Relaxed structures from a DFT study of the reaction N-AlMeCl* + NH3 → N-AlCl(NH2)* + CH4 (co-reactant's ligand exchange; following N-H* + AlMe2Cl → N-AlMeCl* + CH4; the grafted Al is bonded to one N and one NH2 of the surface) on AlN(10-10), with one NH2 on each top Al and one H on each top N

They can include metastable forms and reference structures, such as a clean host or a free molecule. Learned potentials proposed many of the starting structures, and made any amorphous part.

A slab (Al49ClH37N61), relaxed in r2SCAN+rVV10 with the first 72 atoms held:
148
Lattice="10.556 0 0 -4.6852 8.7729 0 0 0 30" pbc="T T F"
H 1.182 0.505 6
H 3.92 1.971 6
H 6.657 3.428 6
H -1.161 4.895 6
H 1.577 6.352 6
H 4.315 7.818 6
H 2.739 0.37 6.476
H 5.476 1.83 6.475
H 8.215 3.294 6.476
H 0.396 4.754 6.476
H 3.135 6.218 6.476
H 5.872 7.679 6.476
N 1.778 0.233 6.77
N 4.515 1.695 6.77
N 7.253 3.156 6.77
N -0.566 4.62 6.77
N 2.173 6.081 6.771
N 4.91 7.544 6.77
H 8.093 1.277 7.665
H 0.274 2.738 7.665
H 3.012 4.201 7.665
H 5.75 5.662 7.665
H -2.068 7.125 7.665
H 0.67 8.586 7.665
Al 1.391 0.721 8.49
Al 4.128 2.183 8.49
Al 6.866 3.645 8.49
Al -0.952 5.107 8.49
Al 1.786 6.569 8.49
Al 4.524 8.031 8.49
N 8.298 0.921 8.608
N 0.48 2.384 8.607
N 3.218 3.846 8.607
N 5.956 5.308 8.607
N -1.863 6.77 8.607
N 0.875 8.232 8.607
N 3.023 0.95 9.423
N 5.761 2.412 9.423
N -2.057 3.875 9.423
N 0.681 5.337 9.423
N 3.418 6.799 9.423
N -4.4 8.261 9.423
Al 6.633 0.752 9.457
Al 9.371 2.214 9.457
Al 1.553 3.676 9.457
Al 4.29 5.138 9.457
Al 7.028 6.6 9.457
Al -0.79 8.062 9.457
Al 0.003 0.001 11.213
N 6.924 0.212 11.232
Al 2.741 1.463 11.213
N -0.894 1.674 11.232
Al 5.479 2.925 11.213
N 1.844 3.136 11.232
Al -2.339 4.387 11.213
N 4.581 4.598 11.232
Al 0.398 5.849 11.213
N -3.237 6.06 11.232
Al 3.136 7.311 11.213
N -0.499 7.522 11.232
Al 5.278 0.001 12.131
N 1.648 0.214 12.116
Al 8.016 1.463 12.131
N 4.386 1.676 12.116
Al 0.198 2.925 12.131
N 7.124 3.138 12.116
Al 2.936 4.387 12.131
N -0.694 4.6 12.116
Al 5.673 5.849 12.131
N 2.043 6.062 12.116
Al -2.145 7.311 12.131
N 4.781 7.524 12.116
Al 1.371 0.73 13.91
N 8.292 0.945 13.917
Al 4.109 2.194 13.905
N 0.476 2.404 13.92
Al 6.847 3.655 13.91
N 3.214 3.868 13.918
Al -0.971 5.12 13.908
N 5.954 5.329 13.918
Al 1.765 6.578 13.909
N -1.866 6.794 13.916
Al 4.5 8.043 13.906
N 0.871 8.253 13.92
Al 6.65 0.728 14.82
N 3.023 0.944 14.808
Al 9.384 2.193 14.818
N 5.752 2.402 14.812
Al 1.565 3.658 14.815
N -2.062 3.869 14.807
Al 4.307 5.121 14.812
N 0.671 5.33 14.811
Al -3.51 6.582 14.817
N 3.412 6.794 14.806
Al -0.774 8.037 14.821
N 6.145 8.252 14.804
Al 10.528 0.019 16.58
N 6.929 0.217 16.609
Al 2.733 1.48 16.585
N 9.647 1.673 16.604
Al 5.464 2.939 16.588
N 1.852 3.138 16.605
Al -2.34 4.42 16.582
N 4.585 4.595 16.6
Al 0.414 5.876 16.605
N -3.22 6.071 16.603
Al 3.101 7.313 16.595
N -0.503 7.517 16.61
N 1.637 0.209 17.4
N 7.129 3.143 17.423
N -0.673 4.574 17.438
N 4.783 7.494 17.43
Al 8.009 1.466 17.539
N 4.408 1.629 17.47
Al 0.213 2.883 17.535
Al 2.922 4.423 17.459
Al 5.703 5.825 17.52
N 2.038 6.075 17.481
Al -2.144 7.328 17.543
Al 0.625 8.705 17.531
H 1.485 0.599 18.342
H 4.231 1.946 18.427
H 6.905 3.459 18.374
H -0.796 4.843 18.42
H 4.61 7.705 18.421
N 0.523 2.273 19.231
N 8.053 1.144 19.327
N 3.049 4.361 19.316
N 5.98 5.311 19.261
N -1.93 7.164 19.331
N 0.998 8.062 19.262
Al 2.021 6.283 19.416
H -0.21 1.645 19.549
H 6.944 5.457 19.549
H 6.257 0.004 19.717
H 4.007 4.372 19.664
H 8.429 0.307 19.756
H 2.551 3.639 19.824
H 0.117 7.981 19.772
H 5.441 5.863 19.921
H -1.392 6.494 19.864
H -2.629 7.565 19.942
H 8.173 1.916 19.969
H 0.614 2.963 19.969
N 3.399 7.006 20.415
Cl 0.417 5.309 20.639
H 3.856 6.332 21.019
H 3.113 7.754 21.037

A slab (Al49ClH37N61), relaxed in r2SCAN+rVV10 with the first 72 atoms held:
148
Lattice="10.556 0 0 -4.6852 8.7729 0 0 0 30" pbc="T T F"
H 1.182 0.505 6
H 3.92 1.971 6
H 6.657 3.428 6
H -1.161 4.895 6
H 1.577 6.352 6
H 4.315 7.818 6
H 2.739 0.37 6.476
H 5.476 1.83 6.475
H 8.215 3.294 6.476
H 0.396 4.754 6.476
H 3.135 6.218 6.476
H 5.872 7.679 6.476
N 1.778 0.233 6.77
N 4.515 1.695 6.77
N 7.253 3.156 6.77
N -0.566 4.62 6.77
N 2.173 6.081 6.771
N 4.91 7.544 6.77
H 8.093 1.277 7.665
H 0.274 2.738 7.665
H 3.012 4.201 7.665
H 5.75 5.662 7.665
H -2.068 7.125 7.665
H 0.67 8.586 7.665
Al 1.391 0.721 8.49
Al 4.128 2.183 8.49
Al 6.866 3.645 8.49
Al -0.952 5.107 8.49
Al 1.786 6.569 8.49
Al 4.524 8.031 8.49
N 8.298 0.921 8.608
N 0.48 2.384 8.607
N 3.218 3.846 8.607
N 5.956 5.308 8.607
N -1.863 6.77 8.607
N 0.875 8.232 8.607
N 3.023 0.95 9.423
N 5.761 2.412 9.423
N -2.057 3.875 9.423
N 0.681 5.337 9.423
N 3.418 6.799 9.423
N -4.4 8.261 9.423
Al 6.633 0.752 9.457
Al 9.371 2.214 9.457
Al 1.553 3.676 9.457
Al 4.29 5.138 9.457
Al 7.028 6.6 9.457
Al -0.79 8.062 9.457
Al 0.003 0.001 11.213
N 6.924 0.212 11.232
Al 2.741 1.463 11.213
N -0.894 1.674 11.232
Al 5.479 2.925 11.213
N 1.844 3.136 11.232
Al -2.339 4.387 11.213
N 4.581 4.598 11.232
Al 0.398 5.849 11.213
N -3.237 6.06 11.232
Al 3.136 7.311 11.213
N -0.499 7.522 11.232
Al 5.278 0.001 12.131
N 1.648 0.214 12.116
Al 8.016 1.463 12.131
N 4.386 1.676 12.116
Al 0.198 2.925 12.131
N 7.124 3.138 12.116
Al 2.936 4.387 12.131
N -0.694 4.6 12.116
Al 5.673 5.849 12.131
N 2.043 6.062 12.116
Al -2.145 7.311 12.131
N 4.781 7.524 12.116
Al 1.369 0.732 13.905
N 8.293 0.943 13.917
Al 4.109 2.193 13.902
N 0.476 2.408 13.921
Al 6.849 3.658 13.905
N 3.213 3.867 13.919
Al -0.966 5.122 13.91
N 5.95 5.33 13.921
Al 1.765 6.58 13.911
N -1.866 6.792 13.917
Al 4.498 8.04 13.908
N 0.87 8.252 13.921
Al 6.653 0.725 14.818
N 3.02 0.94 14.798
Al 9.382 2.194 14.819
N 5.756 2.402 14.796
Al 1.566 3.66 14.822
N -2.058 3.873 14.801
Al 4.301 5.12 14.819
N 0.676 5.336 14.826
Al -3.513 6.583 14.817
N 3.406 6.792 14.818
Al -0.775 8.033 14.821
N 6.144 8.253 14.799
Al 10.532 0.022 16.572
N 6.929 0.196 16.61
Al 2.725 1.495 16.565
N 9.641 1.669 16.605
Al 5.459 2.955 16.564
N 1.838 3.147 16.609
Al -2.344 4.422 16.573
N 4.571 4.607 16.607
Al 0.425 5.865 16.623
N -3.224 6.076 16.606
Al 3.114 7.295 16.614
N -0.497 7.511 16.617
N 1.645 0.216 17.391
N 4.4 1.65 17.413
N 7.131 3.132 17.384
N -0.682 4.576 17.443
N 4.801 7.496 17.433
Al 7.998 1.462 17.539
Al 0.203 2.881 17.536
Al 2.937 4.374 17.548
Al 5.702 5.814 17.531
Al -2.151 7.33 17.54
Al 0.596 8.766 17.483
N 2.048 6.06 17.568
H 1.471 0.611 18.328
H 4.219 2.058 18.344
H 6.927 3.504 18.32
H -0.817 4.832 18.426
H 4.624 7.751 18.411
N 0.448 2.239 19.233
N 3.233 3.689 19.225
N 5.942 5.245 19.239
N 7.992 1.142 19.327
N -1.989 7.166 19.341
N 0.86 8.221 19.274
Al 1.848 6.581 19.375
H -0.312 1.637 19.536
H 2.542 3.014 19.537
H 6.083 0.189 19.735
H 5.433 4.492 19.678
H -0.067 8.118 19.701
H 8.231 0.259 19.774
H 6.676 5.594 19.836
H -1.544 6.445 19.891
H -2.629 7.675 19.938
H 8.153 1.9 19.977
H 0.6 2.903 19.983
H 3.422 4.288 20.018
H 4.265 6.4 20.042
N 3.42 6.945 20.204
Cl 0.515 5.347 20.606
H 3.376 7.141 21.197

A slab (Al49ClH37N61), relaxed in r2SCAN+rVV10 with the first 72 atoms held:
148
Lattice="10.556 0 0 -4.6852 8.7729 0 0 0 30" pbc="T T F"
H 1.182 0.505 6
H 3.92 1.971 6
H 6.657 3.428 6
H -1.161 4.895 6
H 1.577 6.352 6
H 4.315 7.818 6
H 2.739 0.37 6.476
H 5.476 1.83 6.475
H 8.215 3.294 6.476
H 0.396 4.754 6.476
H 3.135 6.218 6.476
H 5.872 7.679 6.476
N 1.778 0.233 6.77
N 4.515 1.695 6.77
N 7.253 3.156 6.77
N -0.566 4.62 6.77
N 2.173 6.081 6.771
N 4.91 7.544 6.77
H 8.093 1.277 7.665
H 0.274 2.738 7.665
H 3.012 4.201 7.665
H 5.75 5.662 7.665
H -2.068 7.125 7.665
H 0.67 8.586 7.665
Al 1.391 0.721 8.49
Al 4.128 2.183 8.49
Al 6.866 3.645 8.49
Al -0.952 5.107 8.49
Al 1.786 6.569 8.49
Al 4.524 8.031 8.49
N 8.298 0.921 8.608
N 0.48 2.384 8.607
N 3.218 3.846 8.607
N 5.956 5.308 8.607
N -1.863 6.77 8.607
N 0.875 8.232 8.607
N 3.023 0.95 9.423
N 5.761 2.412 9.423
N -2.057 3.875 9.423
N 0.681 5.337 9.423
N 3.418 6.799 9.423
N -4.4 8.261 9.423
Al 6.633 0.752 9.457
Al 9.371 2.214 9.457
Al 1.553 3.676 9.457
Al 4.29 5.138 9.457
Al 7.028 6.6 9.457
Al -0.79 8.062 9.457
Al 0.003 0.001 11.213
N 6.924 0.212 11.232
Al 2.741 1.463 11.213
N -0.894 1.674 11.232
Al 5.479 2.925 11.213
N 1.844 3.136 11.232
Al -2.339 4.387 11.213
N 4.581 4.598 11.232
Al 0.398 5.849 11.213
N -3.237 6.06 11.232
Al 3.136 7.311 11.213
N -0.499 7.522 11.232
Al 5.278 0.001 12.131
N 1.648 0.214 12.116
Al 8.016 1.463 12.131
N 4.386 1.676 12.116
Al 0.198 2.925 12.131
N 7.124 3.138 12.116
Al 2.936 4.387 12.131
N -0.694 4.6 12.116
Al 5.673 5.849 12.131
N 2.043 6.062 12.116
Al -2.145 7.311 12.131
N 4.781 7.524 12.116
Al 1.371 0.73 13.91
N 8.292 0.945 13.917
Al 4.109 2.194 13.905
N 0.476 2.404 13.92
Al 6.847 3.655 13.909
N 3.214 3.868 13.918
Al -0.971 5.12 13.908
N 5.954 5.329 13.919
Al 1.765 6.578 13.909
N -1.866 6.794 13.916
Al 4.5 8.043 13.906
N 0.871 8.253 13.92
Al 6.65 0.728 14.821
N 3.024 0.944 14.808
Al 9.384 2.193 14.818
N 5.752 2.402 14.812
Al 1.565 3.658 14.814
N -2.062 3.869 14.807
Al 4.307 5.121 14.812
N 0.671 5.33 14.812
Al -3.51 6.582 14.818
N 3.412 6.794 14.806
Al -0.774 8.037 14.822
N 6.144 8.252 14.804
Al 10.527 0.019 16.579
N 6.929 0.217 16.61
Al 2.733 1.48 16.584
N 9.648 1.673 16.605
Al 5.464 2.939 16.588
N 1.852 3.138 16.605
Al -2.34 4.419 16.582
N 4.585 4.595 16.6
Al 0.414 5.875 16.605
N -3.22 6.071 16.603
Al 3.101 7.313 16.595
N -0.504 7.517 16.61
N 1.637 0.209 17.398
N 7.129 3.143 17.422
N -0.673 4.573 17.439
N 4.783 7.494 17.43
Al 8.009 1.466 17.54
N 4.408 1.629 17.469
Al 0.214 2.882 17.535
Al 2.921 4.423 17.459
Al 5.703 5.825 17.521
N 2.038 6.075 17.482
Al -2.144 7.328 17.544
Al 0.625 8.705 17.532
H 1.488 0.599 18.341
H 4.23 1.946 18.426
H 6.904 3.459 18.373
H -0.795 4.842 18.42
H 4.611 7.705 18.421
N 0.53 2.272 19.231
N 8.056 1.149 19.329
N 3.048 4.362 19.316
N 5.981 5.311 19.261
N -1.932 7.167 19.332
N 0.999 8.064 19.262
Al 2.02 6.284 19.416
H -0.194 1.634 19.55
H 6.945 5.46 19.549
H 6.261 0.006 19.715
H 4.007 4.371 19.664
H 8.435 0.314 19.759
H 2.549 3.64 19.823
H 0.12 7.986 19.776
H 5.44 5.859 19.923
H -1.396 6.496 19.866
H -2.634 7.567 19.942
H 8.192 1.925 19.963
H 0.615 2.961 19.969
N 3.398 7.006 20.416
Cl 0.414 5.307 20.636
H 3.859 6.332 21.016
H 3.112 7.753 21.04
